Relaxed point defects in GeCdIn3N5 (P2221)

Each is one defect in a periodic cell, named by the atoms that it adds and removes. Nearby atoms may have rearranged, and its site needn't be the most stable one. Unless it was free, the lattice is the bulk crystal's, which may come from another functional.

One interstitial In atom (Cd16Ge16In49N80, charge +2, atomic moments summing to 0.7 μB), loosely relaxed in r2SCAN:
161
Lattice="0 0 -10.0191 9.8333 0 -5.0096 0 -23.648 0" pbc="T T T"
Ge 9.823 -22.612 -13.783
In 9.799 -18.227 -13.788
In 7.451 -15.62 -13.778
In 9.798 -13.007 -13.768
In 7.372 -10.511 -13.771
In 9.824 -8.037 -13.774
N 6.177 -21.558 -12.856
N 8.416 -19.389 -12.645
N 6.159 -16.905 -12.586
N 8.599 -14.322 -12.513
N 6.139 -11.788 -12.5
N 8.592 -9.284 -12.51
N 6.111 -6.772 -12.528
N 8.944 -0.024 -12.525
N 8.429 -4.298 -12.408
N 6.177 -2.133 -12.203
In 4.919 -15.56 -11.585
Cd 2.458 -22.663 -11.271
Cd 7.381 -22.659 -11.275
Cd 4.915 -20.578 -11.301
In 7.39 -18.117 -11.286
In 7.391 -13.023 -11.285
In 4.917 -10.47 -11.29
In 7.378 -7.984 -11.271
In 4.916 -5.484 -11.268
In 9.832 -5.485 -11.271
Ge 2.459 -3.234 -11.269
Ge 7.376 -3.235 -11.27
Ge 4.918 -1.104 -11.269
N 3.656 -2.131 -10.333
N 8.573 -2.132 -10.337
N 8.71 -16.925 -10.059
N 3.652 -11.739 -10.056
N 1.405 -4.299 -10.135
N 6.322 -4.301 -10.133
N 3.749 -16.849 -10.026
N 6.141 -14.365 -10.003
N 1.185 -14.271 -10.04
N 8.603 -11.802 -10.017
N 1.23 -9.268 -10.031
N 6.162 -9.278 -10.023
N 3.723 -6.777 -10.01
N 8.643 -6.777 -10.009
N 0.886 -0.021 -10.023
N 5.804 -0.01 -10.024
N 1.414 -19.361 -9.897
N 6.373 -19.424 -9.949
N 8.597 -21.56 -9.705
N 3.662 -21.535 -9.701
Ge 4.918 -22.6 -8.769
Ge 2.43 -20.487 -8.769
Ge 7.408 -20.486 -8.769
In 4.918 -18.499 -8.77
In 2.129 -15.624 -8.765
In 4.917 -15.6 -8.767
In 7.703 -15.62 -8.77
In 4.917 -12.78 -8.767
In 2.425 -10.49 -8.759
In 7.408 -10.489 -8.773
In 4.916 -8.039 -8.766
In 2.455 -5.557 -8.766
In 7.376 -5.557 -8.766
Cd 0 -3.169 -8.768
Cd 4.917 -3.173 -8.767
Cd 9.832 -3.169 -8.767
Cd 2.459 -1.061 -8.765
Cd 7.375 -1.063 -8.77
N 1.24 -21.56 -7.833
N 6.174 -21.535 -7.838
N 3.464 -19.423 -7.589
N 8.424 -19.362 -7.641
N 1.122 -16.925 -7.475
N 6.092 -16.85 -7.514
N 3.694 -14.367 -7.529
N 8.65 -14.269 -7.496
N 1.23 -11.804 -7.515
N 6.18 -11.738 -7.477
N 3.671 -9.279 -7.508
N 8.602 -9.267 -7.501
N 1.189 -6.778 -7.522
N 6.108 -6.776 -7.522
N 4.032 -0.01 -7.513
N 8.95 -0.021 -7.514
N 3.511 -4.301 -7.4
N 8.428 -4.299 -7.399
N 1.262 -2.133 -7.2
N 6.178 -2.131 -7.202
Cd 2.455 -22.659 -6.262
Cd 7.376 -22.664 -6.267
Cd 0.001 -20.537 -6.264
In 2.447 -18.116 -6.252
In -0.001 -15.559 -6.262
In 7.386 -13.024 -6.256
In 0 -10.514 -6.262
In 2.454 -7.984 -6.261
In 7.378 -7.981 -6.26
In 4.916 -5.484 -6.263
Ge 2.458 -3.235 -6.264
Ge 7.373 -3.234 -6.265
Ge 0.002 -1.104 -6.263
Ge 4.916 -1.104 -6.267
Cd 4.922 -20.579 -6.237
In 7.402 -18.133 -6.249
In 2.442 -13.024 -6.248
In 4.915 -10.471 -6.24
In 4.92 -15.561 -5.952
N 3.657 -2.133 -5.331
N 8.572 -2.134 -5.33
N 1.403 -4.297 -5.127
N 6.319 -4.297 -5.126
N 3.679 -16.905 -4.952
N 8.654 -16.871 -5.037
N 1.234 -14.323 -5.021
N 3.694 -11.79 -5.031
N 8.598 -11.776 -5.01
N 1.24 -9.284 -5.021
N 6.164 -9.264 -5.002
N 3.719 -6.771 -5.004
N 8.639 -6.769 -4.999
N 0.892 -0.024 -5.012
N 5.804 -0.023 -5.017
N 1.421 -19.388 -4.894
N 6.326 -19.379 -4.909
N 6.215 -14.281 -4.931
N 3.659 -21.559 -4.682
N 8.579 -21.546 -4.703
Ge 0.012 -22.612 -3.755
Ge 4.918 -22.616 -3.759
Ge 2.462 -20.472 -3.754
Ge 7.375 -20.471 -3.766
In 4.918 -18.24 -3.759
In 2.385 -15.623 -3.759
In 0.037 -13.006 -3.767
In 4.918 -12.987 -3.757
In 2.46 -10.512 -3.763
In 0.008 -8.037 -3.756
In 4.915 -8.023 -3.757
In 7.373 -5.551 -3.756
In 2.458 -5.548 -3.757
Cd 4.916 -3.167 -3.757
Cd 2.462 -1.07 -3.757
Cd 7.373 -1.071 -3.759
In 0.038 -18.227 -3.75
N 1.257 -21.546 -2.816
N 3.509 -19.379 -2.61
N 3.619 -14.282 -2.585
N 1.181 -16.871 -2.481
N 1.236 -11.777 -2.504
N 3.668 -9.265 -2.51
N 1.194 -6.769 -2.515
N 4.031 -0.022 -2.5
N 3.515 -4.297 -2.387
N 1.262 -2.135 -2.188
Cd 0.001 -20.543 -1.254
In 2.435 -18.132 -1.269
In 0.001 -15.57 -1.254
In 2.449 -13.026 -1.26
In 0 -10.508 -1.253
In 2.453 -7.981 -1.253
In -0.001 -5.483 -1.253
Ge 0.001 -1.106 -1.254

N in place of one Cd atom (Cd15Ge16In48N81, charge +1), loosely relaxed in r2SCAN:
160
Lattice="0 0 -10.0191 9.8333 0 -5.0096 0 -23.648 0" pbc="T T T"
Cd 9.746 -3.453 -13.934
Ge 7.396 -20.419 -13.757
In 7.383 -15.616 -13.766
Cd 7.392 -1.025 -13.776
Ge 9.787 -22.51 -13.568
N 6.166 -21.491 -12.839
N 8.447 -19.359 -12.613
N 6.105 -6.791 -12.558
N 6.124 -16.859 -12.503
N 8.604 -14.336 -12.529
N 6.152 -11.82 -12.539
N 8.598 -9.301 -12.543
N 8.785 -23.52 -12.398
N 8.435 -4.315 -12.43
N 6.215 -2.127 -12.249
In 2.468 -18.066 -11.252
In 7.38 -18.079 -11.252
In 4.925 -15.569 -11.267
In 7.381 -13.074 -11.278
In 4.925 -10.56 -11.295
In 7.378 -8.027 -11.3
In 4.922 -5.476 -11.307
Ge 2.51 -3.221 -11.267
Ge 7.384 -3.221 -11.299
Ge 4.943 -1.11 -11.291
Cd 2.56 -22.698 -11.206
Cd 7.259 -22.475 -11.161
Cd 4.902 -20.459 -11.227
Cd 9.832 -20.449 -11.178
Ge 9.715 -0.893 -11.199
N 3.667 -2.09 -10.406
N 8.609 -2.118 -10.357
N 1.438 -4.369 -10.211
N 6.324 -4.267 -10.161
N 1.258 -9.294 -10.064
N 6.175 -9.309 -10.053
N 3.75 -6.8 -10.062
N 3.74 -16.852 -10.013
N 8.654 -16.86 -10.014
N 1.257 -14.335 -10.009
N 6.171 -14.338 -10.013
N 3.708 -11.819 -10.035
N 8.621 -11.821 -10.032
N 8.648 -6.782 -10.042
N 5.803 -0.026 -10.003
N 6.343 -19.355 -9.87
N 1.42 -19.334 -9.868
N 3.631 -21.551 -9.671
N 8.603 -21.531 -9.601
N 0.808 -0.442 -9.444
In 2.466 -15.62 -8.757
In 7.383 -15.617 -8.763
In 0.005 -13.083 -8.775
In 4.922 -13.086 -8.773
In 2.464 -10.569 -8.794
In 7.382 -10.574 -8.785
In 0.005 -8.084 -8.803
In 4.928 -8.083 -8.805
In 2.483 -5.61 -8.819
In 7.364 -5.555 -8.814
Cd 4.849 -3.001 -8.819
N 1.298 -1.495 -8.759
Ge 4.88 -22.631 -8.732
Ge 2.458 -20.413 -8.736
Ge 7.378 -20.417 -8.704
In 0.01 -18.132 -8.738
In 4.925 -18.139 -8.745
Cd 7.405 -1.011 -8.739
N 1.262 -21.492 -7.752
N 6.166 -21.542 -7.822
N 3.519 -19.347 -7.612
N 8.443 -19.342 -7.584
N 1.208 -6.798 -7.562
N 6.117 -6.786 -7.566
N 1.21 -16.856 -7.479
N 6.122 -16.85 -7.494
N 3.684 -14.337 -7.519
N 8.602 -14.338 -7.522
N 1.236 -11.819 -7.533
N 6.152 -11.822 -7.527
N 3.689 -9.307 -7.539
N 8.6 -9.301 -7.533
N 3.525 -4.281 -7.493
N 4.031 -0.027 -7.502
N 9.025 -23.633 -7.369
N 8.439 -4.297 -7.438
N 1.257 -1.684 -7.436
N 6.19 -2.117 -7.215
Ge 2.531 -3.197 -6.379
Cd 2.51 -22.677 -6.294
In 0.007 -15.567 -6.252
In 4.922 -15.568 -6.255
In 2.463 -13.073 -6.269
In 7.382 -13.075 -6.268
In 0.001 -10.566 -6.289
In 4.924 -10.563 -6.281
In 2.464 -8.044 -6.297
In 7.376 -8.028 -6.297
In 0.012 -5.528 -6.304
In 4.917 -5.506 -6.321
Ge 7.353 -3.252 -6.304
Ge 4.936 -1.045 -6.291
Cd 7.359 -22.594 -6.236
Cd 4.917 -20.495 -6.247
In 2.466 -18.085 -6.23
In 7.384 -18.058 -6.238
N 3.632 -2.093 -5.393
N 1.397 -4.195 -5.271
N 8.55 -2.179 -5.319
N 6.304 -4.312 -5.164
N 3.718 -6.774 -5.056
N 0.891 -23.617 -4.952
N 3.741 -16.861 -5.004
N 8.658 -16.848 -4.998
N 1.256 -14.337 -5
N 6.172 -14.339 -5.002
N 3.706 -11.823 -5.024
N 8.62 -11.816 -5.023
N 1.252 -9.316 -5.049
N 6.162 -9.295 -5.041
N 8.65 -6.785 -5.037
N 5.822 -0.011 -4.989
N 6.352 -19.358 -4.885
N 1.425 -19.354 -4.826
N 8.627 -21.564 -4.661
N 3.654 -21.535 -4.678
Ge 4.933 -22.559 -3.757
In 2.469 -15.62 -3.751
In 0.007 -13.084 -3.763
In 4.924 -13.087 -3.763
In 2.464 -10.577 -3.779
In 7.377 -10.567 -3.778
In 0.001 -8.091 -3.804
In 4.907 -8.067 -3.793
In 7.348 -5.599 -3.796
In 2.462 -5.528 -3.842
Cd 0.024 -3.168 -3.784
Cd 4.922 -3.154 -3.791
Cd 2.492 -1.038 -3.758
Ge 0.04 -22.555 -3.659
Ge 2.488 -20.435 -3.709
In 4.936 -18.152 -3.744
In 0.007 -18.133 -3.722
N 1.32 -21.562 -2.713
N 3.529 -19.34 -2.593
N 1.214 -6.786 -2.606
N 1.207 -16.846 -2.477
N 3.687 -14.338 -2.511
N 1.234 -11.82 -2.516
N 3.685 -9.306 -2.532
N 4.068 -0.016 -2.523
N 3.507 -4.297 -2.45
N 1.28 -2.136 -2.182
In 2.466 -13.074 -1.259
In 0.005 -10.559 -1.274
In 2.47 -8.018 -1.306
In 0.013 -5.547 -1.337
Cd 0.025 -20.456 -1.209
In 0.008 -15.561 -1.242
Ge 0.003 -1.212 -1.229

N in place of one Cd atom (Cd15Ge16In48N81, charge +3), loosely relaxed in r2SCAN:
160
Lattice="0 0 -10.0191 9.8333 0 -5.0096 0 -23.648 0" pbc="T T T"
In 9.829 -18.134 -13.8
In 7.375 -10.605 -13.766
In 9.83 -8.147 -13.76
In 7.486 -5.494 -13.786
N 6.164 -21.532 -12.899
N 8.415 -19.348 -12.672
N 8.934 -23.638 -12.565
N 6.109 -16.851 -12.528
N 8.588 -14.335 -12.534
N 6.133 -11.822 -12.514
N 8.588 -9.33 -12.496
N 6.212 -6.709 -12.541
N 8.811 -4.073 -12.474
N 6.214 -2.096 -12.258
Cd 7.379 -22.515 -11.318
Cd 4.915 -20.45 -11.31
Cd 9.83 -20.435 -11.294
In 7.373 -18.074 -11.288
In 4.92 -15.57 -11.282
In 9.832 -15.572 -11.28
In 2.464 -13.091 -11.271
In 7.376 -13.088 -11.269
In 4.915 -10.579 -11.263
In 7.38 -8.062 -11.272
In 2.455 -8.042 -11.25
In 4.968 -5.496 -11.286
Ge 7.409 -3.098 -11.254
Ge 9.711 -1.059 -11.295
Ge 4.995 -0.997 -11.311
N 3.736 -2.077 -10.357
N 8.544 -2.06 -10.268
N 6.431 -4.302 -10.236
N 5.831 -23.603 -10.044
N 8.636 -16.856 -10.043
N 3.72 -16.849 -10.046
N 1.242 -14.334 -10.015
N 6.159 -14.337 -10.016
N 3.695 -11.822 -10.016
N 8.603 -11.817 -10.008
N 1.253 -9.312 -10.021
N 6.141 -9.283 -10.021
N 8.628 -6.822 -9.978
N 3.684 -6.696 -10.023
N 0.899 -0.013 -10.025
N 6.321 -19.359 -9.922
N 1.397 -19.338 -9.939
N 3.646 -21.51 -9.737
N 8.579 -21.532 -9.723
N 0.695 -4.071 -9.062
Ge 4.878 -22.555 -8.801
Ge 0.006 -22.541 -8.8
Ge 2.451 -20.394 -8.802
Ge 7.365 -20.428 -8.783
In 4.918 -18.133 -8.791
In 9.83 -18.138 -8.784
In 2.459 -15.624 -8.776
In 7.378 -15.623 -8.777
In 0.004 -13.098 -8.763
In 4.919 -13.101 -8.766
In 2.464 -10.599 -8.759
In 7.367 -10.583 -8.764
In 4.903 -8.075 -8.768
In 7.37 -5.58 -8.776
Cd 4.95 -3.192 -8.817
Cd 9.822 -3.166 -8.784
Cd 2.359 -1.11 -8.793
Cd 7.337 -0.935 -8.705
In 2.457 -5.653 -8.646
N 0.196 -3.547 -8.04
N 6.156 -21.553 -7.852
N 1.247 -21.502 -7.867
N 8.418 -19.356 -7.656
N 3.503 -19.337 -7.661
N 3.958 -0.065 -7.602
N 1.186 -16.853 -7.522
N 6.108 -16.852 -7.524
N 3.671 -14.336 -7.525
N 8.592 -14.336 -7.529
N 1.224 -11.817 -7.503
N 6.141 -11.82 -7.513
N 3.686 -9.305 -7.51
N 8.588 -9.311 -7.488
N 1.195 -6.871 -7.48
N 6.113 -6.788 -7.532
N 8.992 -0.014 -7.537
N 3.55 -4.343 -7.411
N 8.422 -4.289 -7.421
N 0.932 -2.514 -7.337
N 6.125 -2.164 -7.242
Cd 7.367 -22.597 -6.279
Cd 2.455 -22.549 -6.324
Cd 4.917 -20.442 -6.293
In 2.459 -18.062 -6.282
In 7.379 -18.066 -6.286
In 4.92 -15.571 -6.274
In 2.459 -13.089 -6.258
In 7.379 -13.091 -6.265
In 4.922 -10.589 -6.252
In 7.346 -8.078 -6.256
Ge 2.464 -3.359 -6.268
Ge 7.384 -3.183 -6.283
Ge 4.871 -1.09 -6.334
In 0.008 -10.583 -6.236
In 2.504 -8.096 -6.206
In 0.067 -5.651 -6.159
In 9.657 -5.553 -6.249
In 4.969 -5.535 -6.221
Ge 9.802 -1.087 -6.226
N 3.548 -2.125 -5.421
N 8.573 -2.139 -5.376
N 1.408 -4.348 -5.1
N 6.363 -4.283 -5.12
N 5.762 -0.058 -5.056
N 0.886 -0.041 -5.099
N 3.721 -16.847 -5.035
N 8.637 -16.848 -5.036
N 1.237 -14.335 -5.007
N 6.158 -14.336 -5.009
N 3.691 -11.817 -5.001
N 8.61 -11.826 -5.005
N 1.244 -9.297 -4.966
N 6.152 -9.314 -4.994
N 3.744 -6.787 -4.967
N 8.615 -6.846 -4.962
N 1.406 -19.34 -4.916
N 6.32 -19.337 -4.922
N 3.651 -21.535 -4.737
N 8.572 -21.531 -4.729
Cd 4.968 -3.084 -3.853
Cd 7.447 -1.043 -3.855
Ge 0.003 -22.57 -3.796
Ge 4.915 -22.569 -3.816
Ge 2.463 -20.412 -3.795
Ge 7.371 -20.409 -3.798
In 4.918 -18.128 -3.778
In 2.459 -15.621 -3.767
In 7.377 -15.622 -3.767
In 0.005 -13.093 -3.754
In 4.92 -13.1 -3.757
Cd 2.446 -0.941 -3.833
In 2.483 -10.582 -3.729
In 0.004 -8.1 -3.7
In 4.97 -8.063 -3.727
In 2.465 -5.61 -3.726
N 1.274 -21.55 -2.877
N 3.506 -19.345 -2.656
N 1.188 -16.849 -2.514
N 3.673 -14.337 -2.518
N 1.233 -11.817 -2.5
N 3.698 -9.263 -2.481
N 4.029 -0.017 -2.546
N 1.176 -6.718 -2.422
N 3.549 -4.299 -2.41
N 1.239 -2.168 -2.186
Ge 2.708 -2.962 -1.532
Cd 2.45 -22.57 -1.274
Cd 0.005 -20.463 -1.296
In 2.461 -18.065 -1.28
In 0.003 -15.568 -1.262
In 0.005 -10.594 -1.242

N in place of one Cd atom (Cd15Ge16In48N81, charge +2, atomic moments summing to 0.7 μB), loosely relaxed in r2SCAN:
160
Lattice="0 0 -10.0191 9.8333 0 -5.0096 0 -23.648 0" pbc="T T T"
In 9.827 -18.141 -13.805
In 7.378 -10.587 -13.76
In 9.831 -8.124 -13.755
In 7.478 -5.488 -13.781
N 6.162 -21.543 -12.901
N 8.412 -19.354 -12.678
N 8.936 -23.644 -12.576
N 6.107 -16.852 -12.529
N 8.586 -14.328 -12.533
N 6.129 -11.811 -12.511
N 8.589 -9.32 -12.489
N 6.208 -6.707 -12.528
N 8.832 -4.137 -12.515
N 6.208 -2.124 -12.267
Cd 7.379 -22.551 -11.323
Cd 4.916 -20.469 -11.314
Cd 9.827 -20.45 -11.301
In 7.373 -18.08 -11.293
In 4.92 -15.566 -11.281
In 9.832 -15.568 -11.282
In 2.463 -13.081 -11.266
In 7.377 -13.069 -11.265
In 4.913 -10.555 -11.255
In 7.393 -8.04 -11.254
In 4.964 -5.5 -11.264
Ge 7.437 -3.143 -11.301
Ge 9.741 -1.101 -11.344
Ge 4.986 -1.03 -11.319
In 2.446 -8.002 -11.234
N 3.728 -2.086 -10.337
N 8.561 -2.086 -10.311
N 6.455 -4.319 -10.237
N 5.825 -23.625 -10.053
N 3.721 -16.851 -10.045
N 8.634 -16.857 -10.046
N 1.239 -14.331 -10.009
N 6.158 -14.331 -10.015
N 3.693 -11.814 -10.012
N 8.602 -11.806 -10.003
N 1.253 -9.306 -10.019
N 6.139 -9.267 -10.014
N 8.649 -6.812 -9.968
N 3.681 -6.687 -9.993
N 0.896 -0.018 -10.04
N 6.322 -19.366 -9.927
N 1.395 -19.346 -9.944
N 3.645 -21.521 -9.746
N 8.581 -21.545 -9.736
N 0.779 -4.112 -9.216
Ge 0.003 -22.553 -8.811
Ge 4.876 -22.574 -8.81
Ge 2.451 -20.406 -8.807
Ge 7.367 -20.443 -8.792
In 4.921 -18.14 -8.792
In 9.828 -18.141 -8.786
In 2.46 -15.62 -8.774
In 7.379 -15.617 -8.779
In 0.007 -13.08 -8.754
In 4.922 -13.084 -8.764
In 2.464 -10.576 -8.752
In 7.371 -10.552 -8.758
In 4.894 -8.05 -8.757
Cd 4.958 -3.221 -8.822
Cd 9.81 -3.192 -8.79
Cd 2.349 -1.134 -8.787
In 2.398 -5.599 -8.664
In 7.399 -5.579 -8.747
Cd 7.346 -0.979 -8.738
N 0.18 -3.499 -8.164
N 6.156 -21.566 -7.863
N 1.243 -21.509 -7.872
N 8.417 -19.365 -7.662
N 3.504 -19.345 -7.665
N 3.949 -0.065 -7.604
N 8.989 -0.03 -7.557
N 1.183 -16.856 -7.524
N 6.109 -16.852 -7.524
N 3.67 -14.329 -7.524
N 8.592 -14.332 -7.529
N 1.222 -11.8 -7.491
N 6.146 -11.81 -7.512
N 3.692 -9.303 -7.496
N 8.594 -9.298 -7.48
N 1.216 -6.896 -7.463
N 6.119 -6.785 -7.52
N 3.564 -4.356 -7.408
N 8.424 -4.282 -7.392
N 0.978 -2.521 -7.387
N 6.116 -2.157 -7.254
Cd 2.451 -22.568 -6.325
Cd 7.369 -22.63 -6.293
Cd 4.921 -20.463 -6.301
In 2.46 -18.07 -6.286
In 7.38 -18.074 -6.289
In 4.92 -15.567 -6.274
In 2.462 -13.071 -6.254
In 7.381 -13.077 -6.264
Ge 2.458 -3.371 -6.282
Ge 7.361 -3.179 -6.284
Ge 4.86 -1.097 -6.336
In 4.932 -10.568 -6.245
In 0.013 -10.549 -6.216
In 2.504 -8.084 -6.192
In 7.372 -8.04 -6.243
In 0.068 -5.639 -6.195
In 4.957 -5.535 -6.218
Ge 9.79 -1.101 -6.231
In 9.724 -5.381 -6.084
N 3.55 -2.135 -5.42
N 8.542 -2.124 -5.376
N 1.409 -4.354 -5.098
N 6.346 -4.281 -5.117
N 0.891 -0.073 -5.119
N 5.758 -0.054 -5.067
N 3.719 -16.848 -5.037
N 8.633 -16.849 -5.037
N 1.238 -14.332 -5.009
N 6.157 -14.331 -5.008
N 3.693 -11.805 -4.996
N 8.611 -11.82 -5.001
N 6.162 -9.298 -4.99
N 8.628 -6.821 -4.957
N 1.403 -19.344 -4.919
N 6.315 -19.343 -4.926
N 1.241 -9.279 -4.932
N 3.737 -6.783 -4.944
N 3.65 -21.537 -4.742
N 8.568 -21.537 -4.741
Ge 0.008 -22.598 -3.819
Ge 4.909 -22.581 -3.82
Ge 2.46 -20.421 -3.798
Ge 7.369 -20.422 -3.805
In 4.917 -18.134 -3.78
In 2.456 -15.619 -3.768
In 7.377 -15.616 -3.766
In 0.005 -13.08 -3.756
In 4.919 -13.087 -3.753
Cd 4.931 -3.108 -3.84
Cd 7.426 -1.052 -3.845
Cd 2.438 -0.992 -3.821
In 2.486 -10.563 -3.715
In 4.976 -8.051 -3.716
In 0.02 -8.045 -3.654
In 2.452 -5.601 -3.702
N 1.27 -21.565 -2.888
N 3.504 -19.351 -2.656
N 4.026 -0.034 -2.553
N 1.185 -16.851 -2.513
N 3.671 -14.336 -2.517
N 1.234 -11.816 -2.496
N 3.69 -9.243 -2.465
N 1.152 -6.649 -2.354
N 3.539 -4.293 -2.38
N 1.229 -2.17 -2.187
Ge 2.648 -3.006 -1.447
Cd 2.451 -22.6 -1.283
Cd 0.007 -20.485 -1.307
In 2.461 -18.07 -1.28
In 0.002 -15.564 -1.26
In 0.007 -10.576 -1.24

N in place of one Ge atom (Cd16Ge15In48N81, charge +1), loosely relaxed in r2SCAN:
160
Lattice="0 0 -10.0191 9.8333 0 -5.0096 0 -23.648 0" pbc="T T T"
In 7.405 -15.676 -13.783
In 9.83 -8.083 -13.779
Cd 7.44 -0.945 -13.752
N 6.176 -21.518 -12.846
N 8.434 -19.376 -12.634
N 9.073 -23.478 -12.521
N 6.109 -16.885 -12.52
N 8.597 -14.375 -12.537
N 6.14 -11.857 -12.528
N 8.589 -9.323 -12.517
N 6.113 -6.788 -12.535
N 8.419 -4.265 -12.4
N 6.191 -2.017 -12.19
Cd 7.375 -22.586 -11.272
Cd 4.901 -20.499 -11.257
In 7.376 -18.097 -11.273
In 4.914 -15.599 -11.271
In 7.375 -13.108 -11.272
In 4.917 -10.579 -11.276
In 9.832 -10.578 -11.269
In 7.374 -8.032 -11.272
In 4.922 -5.496 -11.27
In 9.825 -5.496 -11.273
Ge 7.374 -3.173 -11.272
Ge 4.881 -1.015 -11.262
Cd 2.467 -22.525 -11.241
In 2.499 -18.176 -11.199
N 8.557 -2.018 -10.353
N 3.657 -2.103 -10.339
N 1.407 -4.29 -10.14
N 6.328 -4.265 -10.143
N 0.922 -23.616 -10.046
N 5.674 -23.476 -10.023
N 3.721 -16.886 -10.012
N 8.642 -16.886 -10.025
N 1.244 -14.361 -10.018
N 6.154 -14.375 -10.007
N 8.61 -11.857 -10.016
N 3.691 -11.85 -10.026
N 1.24 -9.322 -10.028
N 6.159 -9.323 -10.028
N 3.727 -6.791 -10.01
N 8.635 -6.788 -10.009
N 6.318 -19.376 -9.911
N 8.574 -21.518 -9.698
N 1.633 -19.588 -9.701
N 3.43 -21.313 -9.557
Ge 0.105 -22.458 -8.838
N 2.463 -20.434 -8.767
Ge 7.381 -20.419 -8.761
In 4.85 -18.252 -8.795
In 7.346 -15.676 -8.762
In 2.459 -15.627 -8.768
In 0.001 -13.102 -8.77
In 4.916 -13.102 -8.766
In 9.827 -13.129 -8.762
In 2.459 -10.587 -8.768
In 7.377 -10.588 -8.767
In 4.919 -8.082 -8.766
In 2.457 -5.568 -8.767
In 7.374 -5.553 -8.769
Cd 0.001 -3.158 -8.771
Cd 4.914 -3.158 -8.762
Cd 9.808 -3.125 -8.786
Cd 2.458 -1.043 -8.767
Cd 7.308 -0.944 -8.792
Ge 4.81 -22.456 -8.695
In 0.069 -18.252 -8.741
N 1.485 -21.316 -7.973
N 6.149 -21.475 -7.81
N 3.283 -19.589 -7.838
N 8.443 -19.356 -7.624
N 3.994 -23.616 -7.488
N 8.946 -23.626 -7.522
N 6.051 -16.952 -7.522
N 1.198 -16.886 -7.523
N 3.674 -14.361 -7.517
N 8.583 -14.407 -7.515
N 6.145 -11.85 -7.511
N 1.226 -11.849 -7.509
N 3.675 -9.321 -7.506
N 8.59 -9.315 -7.509
N 1.187 -6.791 -7.524
N 6.11 -6.784 -7.526
N 3.507 -4.29 -7.394
N 8.425 -4.269 -7.4
N 1.258 -2.103 -7.195
N 6.174 -2.077 -7.205
Cd 7.375 -22.606 -6.262
Cd 2.449 -22.527 -6.292
Cd 0.017 -20.499 -6.278
Cd 4.883 -20.481 -6.262
In 2.419 -18.177 -6.336
In 7.376 -18.099 -6.263
In 0.003 -15.6 -6.264
In 4.901 -15.617 -6.275
In 7.375 -13.113 -6.263
In 4.919 -10.577 -6.259
In 9.83 -10.577 -6.267
In 2.458 -8.029 -6.262
In 7.374 -8.026 -6.263
In 4.92 -5.493 -6.256
In 9.829 -5.493 -6.269
Ge 2.455 -3.217 -6.255
Ge 7.374 -3.191 -6.262
Ge 4.907 -1.059 -6.252
Ge 0.034 -1.017 -6.272
In 2.456 -13.101 -6.249
N 3.656 -2.108 -5.32
N 8.574 -2.077 -5.319
N 3.696 -16.949 -5.082
N 1.39 -4.282 -5.122
N 6.323 -4.269 -5.125
N 0.922 -23.583 -5.022
N 5.803 -23.627 -5.002
N 8.701 -16.951 -5.004
N 1.25 -14.393 -4.988
N 6.168 -14.407 -5.01
N 3.7 -11.852 -5.004
N 8.605 -11.85 -5.015
N 1.242 -9.319 -5.017
N 6.159 -9.315 -5.017
N 3.721 -6.787 -5
N 8.639 -6.784 -4.999
N 1.399 -19.367 -4.9
N 6.309 -19.355 -4.9
N 3.659 -21.497 -4.696
N 8.602 -21.476 -4.715
Ge 0.008 -22.548 -3.754
Ge 4.909 -22.548 -3.761
Ge 2.459 -20.416 -3.757
Ge 7.371 -20.419 -3.764
In 0.009 -18.161 -3.752
In 4.909 -18.161 -3.763
In 2.459 -15.702 -3.759
In 4.924 -13.129 -3.764
In 2.458 -10.587 -3.758
In 7.372 -10.588 -3.76
In 0 -8.078 -3.758
In 4.916 -8.078 -3.757
In 2.457 -5.556 -3.757
In 7.375 -5.554 -3.756
Cd 2.458 -1.015 -3.757
Cd 4.94 -3.125 -3.738
N 1.258 -21.498 -2.82
N 3.519 -19.368 -2.615
N 3.993 -23.582 -2.493
N 3.668 -14.394 -2.529
N 1.217 -11.852 -2.512
N 3.674 -9.319 -2.499
N 1.194 -6.788 -2.515
N 1.222 -16.948 -2.435
N 3.524 -4.282 -2.393
N 1.259 -2.108 -2.195
Cd 0.036 -20.48 -1.252
In 2.462 -13.102 -1.268
In 2.458 -8.029 -1.253
Ge 2.46 -3.217 -1.26
Ge 0.008 -1.059 -1.262
In 0.017 -15.616 -1.242
